Relaxed structures: I41/a SrWO4(101) on R-3c Al2O3(01-12)

2 cells of SrWO4(101) on 3 of Al2O3(01-12), with [1-1-1] along [20-2-1]; the film is strained by +4.7% and −1.1% in the plane and −1.4% along its normal. The learned potential PET-MAD placed the film on the substrate, for up to three pairs of terminations. DFT then relaxed up to 6 Å on each side of the interface, with the rest of the substrate held and the rest of the film rigid, and the same atoms of each slab alone.

The interface (60 Al, 154 O, 16 Sr and 16 W atoms), relaxed in r2SCAN+rVV10:
246
Lattice="4.7491 5.1145 0 -9.4981 5.1145 0 0 0 50.4" pbc="T T F"
O -1.608 1.017 7.223
O -5.515 3.575 7.225
O -0.766 3.575 7.225
O -6.357 6.132 7.223
O -1.608 6.132 7.223
O -5.515 8.689 7.225
Al -0.135 0.123 7.632
Al -2.239 2.68 7.632
Al -4.884 5.237 7.632
Al -0.135 5.237 7.632
Al -6.988 7.795 7.632
Al -2.239 7.795 7.632
O 0.93 1.597 8.138
O -3.304 4.154 8.138
O 1.445 4.154 8.138
O -3.819 6.712 8.138
O 0.93 6.712 8.138
O -3.304 9.268 8.138
Al -4.731 3.032 8.914
Al 0.019 3.032 8.914
Al -7.141 5.589 8.913
Al -2.392 5.589 8.913
Al 2.357 5.589 8.913
Al -4.731 8.146 8.914
O -1.639 2.291 9.362
O -5.484 4.849 9.363
O -0.735 4.849 9.363
O 4.014 4.849 9.363
O -6.388 7.406 9.362
O -1.639 7.406 9.362
O -4.013 3.118 10.64
O 0.736 3.118 10.64
O -7.86 5.676 10.639
O -3.111 5.676 10.639
O 1.638 5.676 10.639
O -4.013 8.232 10.64
Al -2.373 2.348 11.025
Al -4.75 4.905 11.026
Al -0.001 4.905 11.026
Al -7.122 7.462 11.025
Al -2.373 7.463 11.025
Al -4.75 10.02 11.026
O -0.92 1.233 11.733
O -6.203 3.791 11.733
O -1.454 3.791 11.733
O 3.295 3.791 11.733
O -5.669 6.348 11.733
O -0.92 6.348 11.733
Al -4.749 2.676 12.441
Al 0 2.676 12.441
Al -7.124 5.233 12.441
Al -2.375 5.233 12.441
Al 2.375 5.233 12.441
Al -4.749 7.79 12.441
O -3.102 1.909 12.796
O 1.647 1.909 12.796
O -4.022 4.466 12.796
O 0.727 4.466 12.796
O -3.102 7.023 12.796
O -4.022 9.58 12.796
O -0.727 2.763 14.141
O -6.396 5.32 14.141
O -1.647 5.32 14.141
O 3.102 5.32 14.141
O -5.476 7.878 14.141
O -0.727 7.878 14.141
Al -2.374 1.996 14.497
Al -4.749 4.553 14.497
Al 0 4.553 14.497
Al -7.124 7.11 14.497
Al -2.374 7.11 14.497
Al -4.749 9.668 14.497
O -3.295 3.438 15.205
O 1.454 3.438 15.205
O -8.578 5.995 15.205
O -3.829 5.995 15.205
O 0.92 5.995 15.205
O -3.295 8.553 15.205
Al 0 2.323 15.913
Al -7.124 4.881 15.913
Al -2.374 4.881 15.913
Al 2.374 4.881 15.913
Al -4.749 7.438 15.913
Al 0 7.438 15.913
O -1.647 1.556 16.268
O -5.476 4.113 16.268
O -0.727 4.113 16.268
O -6.396 6.671 16.268
O -1.647 6.671 16.268
O -5.476 9.228 16.268
O -4.022 2.411 17.613
O 0.727 2.411 17.613
O -7.851 4.968 17.613
O -3.102 4.968 17.613
O 1.647 4.968 17.613
O -4.022 7.525 17.613
Al -2.375 1.643 17.968
Al -4.749 4.201 17.968
Al 0 4.201 17.968
Al -7.124 6.758 17.968
Al -2.374 6.758 17.968
Al -4.749 9.315 17.968
O -0.916 0.53 18.66
O -1.454 3.085 18.666
O -5.676 5.639 18.677
O -0.922 5.641 18.658
O -6.203 8.195 18.665
O -1.459 8.206 18.654
Al 0.006 7.084 19.339
Al 0.012 1.965 19.383
Al -7.116 4.526 19.405
Al -2.379 4.521 19.38
Al 2.373 4.523 19.366
Al -4.764 7.085 19.388
O -4.032 3.763 19.754
O 0.739 3.752 19.765
O -7.861 6.299 19.793
O -3.127 6.309 19.758
O 1.655 6.321 19.755
O -4.011 8.867 19.778
O 3.159 4.583 21.005
O -0.78 7.156 20.962
O -0.682 2.046 21.067
O -6.42 4.583 21.12
O -1.681 4.583 21.054
O -5.509 7.121 21.064
Al -2.305 1.339 21.451
Al -0.057 3.788 21.476
Al -4.76 3.853 21.468
Al -7.167 6.34 21.539
Al -2.409 6.369 21.463
Al -4.685 8.982 21.504
O -3.318 2.688 22.188
O 0.919 5.226 22.162
O -3.328 7.813 22.243
O 1.458 2.713 22.332
O -3.839 5.269 22.266
O -8.559 5.274 22.37
Al -0.101 6.675 22.537
Al 2.48 4.239 22.652
Al -4.844 6.747 22.738
Al -7.02 4.118 23.034
Al -2.373 4.241 22.958
Al -0.088 1.632 23.059
O -1.585 5.923 23.13
O 3.098 5.876 23.123
O -5.423 3.251 23.169
O -0.827 3.356 23.177
O -5.566 8.415 23.206
O -6.312 5.867 23.294
O -2.637 3.846 24.813
O -2.722 8.767 24.8
O 0.266 2.056 24.898
Sr -6.771 7.463 25.213
Sr 0.173 7.55 25.348
W -0.93 3.399 25.445
O -0.111 4.951 25.419
O -2.35 1.272 25.823
O -4.655 6.326 25.934
O -5.297 9.373 25.987
W -3.581 9.238 26.305
O -7.708 5.72 26.753
O 1.828 3.818 27.131
O -5.369 3.855 27.147
O -1.081 3.166 27.219
W 2.366 5.504 27.354
W -4.756 5.521 27.496
O -3.385 8.181 27.745
O -3.115 5.341 28.182
O 1.109 6.46 28.259
O 3.854 5.558 28.358
O -5.802 6.533 28.547
Sr 1.014 2.027 28.628
Sr -1.356 7.069 28.733
Sr -2.557 3.396 29.681
Sr -4.991 8.61 29.801
O -5.186 4.043 29.928
O 1.921 4.047 29.936
O -7.868 5.114 30.273
O -0.745 5.114 30.273
O -0.408 2.226 30.685
O -2.783 7.341 30.685
W -6.251 5.003 31.012
W 0.873 5.003 31.012
O -5.677 6.674 31.335
O 1.446 6.675 31.335
O -3.401 4.809 31.93
O 3.723 4.809 31.93
W -0.461 1.37 32.251
W -2.835 6.484 32.251
O -6.302 4.148 32.579
O 0.822 4.148 32.579
O 1.156 1.265 32.996
O -1.219 6.379 32.996
O -1.486 2.311 33.376
O -3.86 7.426 33.376
Sr -4.069 2.873 33.455
Sr -6.444 7.988 33.455
Sr -7.719 4.384 34.66
Sr -0.595 4.384 34.66
O -3.18 4.942 34.74
O 3.944 4.942 34.74
O -5.821 5.996 35.124
O 1.303 5.996 35.124
O -5.484 3.108 35.536
O 1.639 3.108 35.536
W -4.203 5.885 35.863
W 2.92 5.885 35.863
O -1.255 2.442 36.187
O -3.63 7.556 36.187
O -8.477 5.691 36.781
O -1.353 5.691 36.781
W 1.587 2.252 37.103
W -0.788 7.367 37.103
O -4.255 5.03 37.431
O 2.869 5.03 37.431
O -3.921 2.147 37.847
O -6.295 7.261 37.847
O 0.562 3.193 38.227
O -1.813 8.308 38.227
Sr -2.022 3.755 38.306
Sr -4.396 8.87 38.306
Sr -5.658 5.313 39.501
Sr 1.466 5.313 39.501
O -8.233 5.792 39.622
O -1.109 5.792 39.622
O -1.447 1.829 39.957
O -3.821 6.944 39.957
O -3.526 4.099 40.462
O 3.597 4.099 40.462
W 0.189 1.674 40.663
W -2.185 6.788 40.663
O 0.742 3.359 40.946
O -1.632 8.474 40.946
O -6.356 6.606 41.718
O 0.768 6.606 41.718
W -3.575 3.222 42.035
W -5.949 8.336 42.035
O 0.212 0.924 42.254
O -2.163 6.039 42.254
O -1.987 3.215 42.818
O -4.362 8.33 42.818
Sr -7.171 4.632 42.864
Sr -0.047 4.632 42.864
O -4.768 3.898 43.161
O 2.356 3.898 43.161

The strained slab of I41/a SrWO4(101) alone (64 O, 16 Sr and 16 W atoms), relaxed in r2SCAN+rVV10:
96
Lattice="4.7491 5.1145 0 -9.4981 5.1145 0 0 0 32" pbc="T T F"
O 0.112 3.345 6.898
O -2.263 8.459 6.898
Sr -4.608 2.608 7.194
O -2.663 4.014 7.248
Sr -6.983 7.723 7.194
O -5.037 9.129 7.248
O -4.865 6.299 7.803
O 2.259 6.299 7.803
W -1.075 4.021 8.029
W -3.45 9.136 8.029
O -7.795 5.749 8.345
O -0.671 5.749 8.345
O -5.395 3.866 9.12
O 1.728 3.866 9.12
W -4.845 5.556 9.397
W 2.279 5.556 9.397
O -1.125 3.14 9.596
O -3.499 8.255 9.596
O -3.199 5.41 10.085
O 3.925 5.41 10.085
O -5.922 6.547 10.445
O 1.201 6.547 10.445
Sr 1.003 1.933 10.579
Sr -1.372 7.048 10.579
Sr -2.62 3.474 11.727
Sr -4.995 8.588 11.728
O -5.209 4.053 11.867
O 1.914 4.054 11.867
O -7.883 5.113 12.218
O -0.759 5.113 12.218
O -0.423 2.224 12.63
O -2.798 7.339 12.63
W -6.265 5.002 12.957
W 0.858 5.002 12.957
O -5.692 6.673 13.28
O 1.432 6.673 13.28
O -3.415 4.808 13.875
O 3.708 4.808 13.875
W -0.475 1.368 14.196
W -2.85 6.483 14.196
O -6.317 4.146 14.524
O 0.807 4.146 14.524
O 1.141 1.263 14.941
O -1.234 6.378 14.941
O -1.5 2.309 15.32
O -3.875 7.424 15.32
Sr -4.084 2.871 15.4
Sr -6.458 7.986 15.4
Sr -7.733 4.383 16.605
Sr -0.609 4.383 16.605
O -3.194 4.94 16.685
O 3.929 4.94 16.685
O -5.835 5.995 17.069
O 1.288 5.995 17.069
O -5.499 3.106 17.481
O 1.625 3.106 17.481
W -4.218 5.884 17.808
W 2.906 5.884 17.808
O -1.27 2.44 18.131
O -3.644 7.555 18.131
O -8.491 5.69 18.726
O -1.368 5.69 18.726
W 1.572 2.25 19.047
W -0.802 7.365 19.047
O -4.269 5.028 19.375
O 2.855 5.029 19.375
O -3.935 2.145 19.792
O -6.31 7.26 19.792
O 0.547 3.191 20.172
O -1.827 8.306 20.172
Sr -2.036 3.753 20.251
Sr -4.411 8.868 20.251
Sr -5.672 5.311 21.445
Sr 1.451 5.311 21.445
O -8.247 5.79 21.567
O -1.124 5.79 21.567
O -1.462 1.827 21.902
O -3.836 6.942 21.902
O -3.541 4.097 22.407
O 3.583 4.097 22.407
W 0.175 1.672 22.608
W -2.2 6.787 22.608
O 0.728 3.357 22.891
O -1.647 8.472 22.891
O -6.371 6.605 23.663
O 0.753 6.605 23.663
W -3.589 3.22 23.98
W -5.964 8.335 23.98
O 0.197 0.923 24.199
O -2.177 6.037 24.199
O -2.002 3.213 24.763
Sr -7.186 4.63 24.808
Sr -0.062 4.63 24.808
O -4.376 8.328 24.763
O -4.782 3.896 25.106
O 2.341 3.896 25.106
